Relaxed structures from a DFT study of Au on Pt's site at the coherent twin boundary on (111) in Pt (Fm-3m)

They can include metastable forms and reference structures, such as a clean host or a free molecule. Learned potentials proposed many of the starting structures, and made any amorphous part.

A guest at one site (AuPt191), relaxed in r2SCAN:
192
Lattice="8.3613 -4.8274 0 0 9.6548 0 0 0 36.4897" pbc="T T T"
Pt 5.578 -3.22 2.239
Pt 4.182 -0.806 2.243
Pt 6.968 -0.803 2.243
Pt 2.784 1.607 2.239
Pt 5.573 1.609 2.243
Pt 1.393 4.024 2.243
Pt 4.179 4.022 2.243
Pt 0 6.441 2.239
Pt 2.789 6.436 2.243
Pt 1.403 -0.81 2.259
Pt 0 1.62 2.259
Pt 6.958 4.017 2.259
Pt 6.969 -4.023 4.52
Pt 2.799 -1.616 4.529
Pt 5.581 -1.61 4.517
Pt 1.393 0.804 4.52
Pt 4.176 0.8 4.517
Pt 6.966 0.811 4.517
Pt 0 3.232 4.529
Pt 2.781 3.217 4.517
Pt 5.562 3.211 4.529
Pt 1.396 5.638 4.517
Pt 4.185 5.627 4.517
Pt 0 8.047 4.52
Pt 4.185 -2.416 6.791
Pt 6.969 -2.414 6.791
Pt 0 0 6.791
Pt 2.786 -0.001 6.791
Pt 5.574 0 6.788
Pt 1.392 2.414 6.791
Pt 4.177 2.411 6.791
Pt 6.967 2.415 6.791
Pt 0 4.832 6.791
Pt 2.787 4.827 6.788
Pt 5.575 4.826 6.791
Pt 1.394 7.242 6.791
Pt 5.572 -3.217 9.09
Pt 1.393 -0.804 9.091
Pt 4.18 -0.803 9.091
Pt 6.967 -0.806 9.091
Pt 0 1.609 9.091
Pt 2.79 1.611 9.09
Pt 5.575 1.609 9.091
Pt 1.394 4.022 9.091
Pt 4.181 4.024 9.091
Pt 6.968 4.023 9.091
Pt 0 6.434 9.09
Pt 2.786 6.436 9.091
Pt 4.18 -2.413 11.391
Pt 6.967 -2.414 11.39
Pt 0 0 11.391
Pt 2.787 0 11.39
Pt 5.574 0 11.391
Pt 1.394 2.413 11.39
Pt 4.181 2.414 11.391
Pt 6.968 2.414 11.39
Pt 0 4.827 11.391
Pt 2.787 4.827 11.391
Pt 5.574 4.828 11.39
Pt 1.393 7.241 11.39
Pt 6.968 -4.023 13.66
Pt 2.787 -1.609 13.66
Pt 5.574 -1.609 13.66
Pt 1.393 0.805 13.66
Pt 4.18 0.804 13.66
Pt 6.968 0.805 13.66
Pt 0 3.219 13.66
Pt 2.787 3.218 13.66
Pt 5.574 3.218 13.66
Pt 1.394 5.632 13.66
Pt 4.181 5.632 13.66
Pt 0 8.046 13.66
Pt 5.574 -3.218 15.933
Pt 1.394 -0.805 15.933
Pt 4.181 -0.805 15.933
Pt 6.968 -0.805 15.933
Pt 0 1.609 15.933
Pt 2.787 1.609 15.933
Pt 5.574 1.609 15.933
Pt 1.394 4.023 15.933
Pt 4.181 4.023 15.933
Pt 6.968 4.023 15.933
Pt 0 6.436 15.933
Pt 2.787 6.437 15.933
Pt 4.181 -2.414 18.208
Pt 6.968 -2.414 18.208
Pt 0 0 18.208
Pt 2.787 0 18.208
Pt 5.574 0 18.208
Pt 1.393 2.414 18.208
Pt 4.181 2.414 18.208
Pt 6.968 2.414 18.208
Pt 0 4.827 18.208
Pt 2.787 4.827 18.208
Pt 5.574 4.827 18.208
Pt 1.393 7.241 18.208
Pt 6.968 -4.023 20.483
Pt 2.787 -1.609 20.482
Pt 5.574 -1.609 20.482
Pt 1.394 0.805 20.483
Pt 4.181 0.805 20.482
Pt 6.968 0.805 20.482
Pt 0 3.218 20.482
Pt 2.787 3.218 20.482
Pt 5.574 3.218 20.482
Pt 1.394 5.632 20.482
Pt 4.181 5.632 20.482
Pt 0 8.046 20.483
Pt 5.574 -3.218 22.755
Pt 1.393 -0.805 22.755
Pt 4.18 -0.804 22.755
Pt 6.968 -0.805 22.755
Pt 0 1.609 22.755
Pt 2.787 1.609 22.755
Pt 5.574 1.609 22.755
Pt 1.394 4.023 22.755
Pt 4.181 4.023 22.755
Pt 6.968 4.023 22.755
Pt 0 6.436 22.755
Pt 2.787 6.437 22.755
Pt 4.181 -2.414 25.025
Pt 6.968 -2.414 25.025
Pt 0 0 25.025
Pt 2.787 0 25.025
Pt 5.574 0 25.025
Pt 1.393 2.414 25.025
Pt 4.18 2.413 25.025
Pt 6.967 2.414 25.025
Pt 0 4.828 25.025
Pt 2.787 4.827 25.025
Pt 5.574 4.827 25.025
Pt 1.394 7.241 25.025
Pt 6.968 -4.023 27.324
Pt 2.79 -1.611 27.326
Pt 5.575 -1.609 27.325
Pt 1.393 0.804 27.324
Pt 4.18 0.803 27.325
Pt 6.967 0.806 27.325
Pt 0 3.221 27.326
Pt 2.786 3.218 27.325
Pt 5.572 3.217 27.326
Pt 1.394 5.633 27.325
Pt 4.181 5.631 27.325
Pt 0 8.046 27.324
Pt 4.177 -2.411 29.624
Pt 6.967 -2.415 29.624
Pt 0 0 29.625
Pt 2.786 0.001 29.624
Pt 5.574 0 29.627
Pt 1.394 2.412 29.624
Pt 4.185 2.416 29.624
Pt 6.969 2.414 29.624
Pt 0 4.823 29.624
Pt 2.787 4.827 29.627
Pt 5.575 4.829 29.624
Pt 1.392 7.241 29.624
Pt 5.562 -3.211 31.886
Pt 1.393 -0.804 31.895
Pt 4.176 -0.8 31.899
Pt 6.966 -0.811 31.899
Pt 0 1.608 31.895
Pt 2.799 1.616 31.886
Pt 5.581 1.61 31.899
Pt 1.396 4.017 31.899
Pt 4.185 4.028 31.899
Pt 6.969 4.023 31.895
Pt 0 6.423 31.886
Pt 2.781 6.438 31.899
Pt 6.958 -4.017 34.156
Pt 2.784 -1.607 34.176
Pt 5.573 -1.609 34.173
Pt 1.403 0.81 34.156
Pt 4.182 0.806 34.173
Pt 6.968 0.803 34.173
Pt 0 3.214 34.176
Pt 2.789 3.219 34.173
Pt 5.578 3.22 34.176
Pt 1.393 5.63 34.173
Pt 4.179 5.633 34.173
Pt 0 8.035 34.156
Pt 4.181 -2.414 36.453
Pt 6.96 -2.401 36.453
Au 0 0 36.453
Pt 2.802 0 36.453
Pt 5.574 0 36.453
Pt 1.401 2.427 36.453
Pt 4.181 2.414 36.453
Pt 6.96 2.401 36.453
Pt 0 4.827 36.453
Pt 2.787 4.827 36.453
Pt 5.559 4.827 36.453
Pt 1.401 7.228 36.453
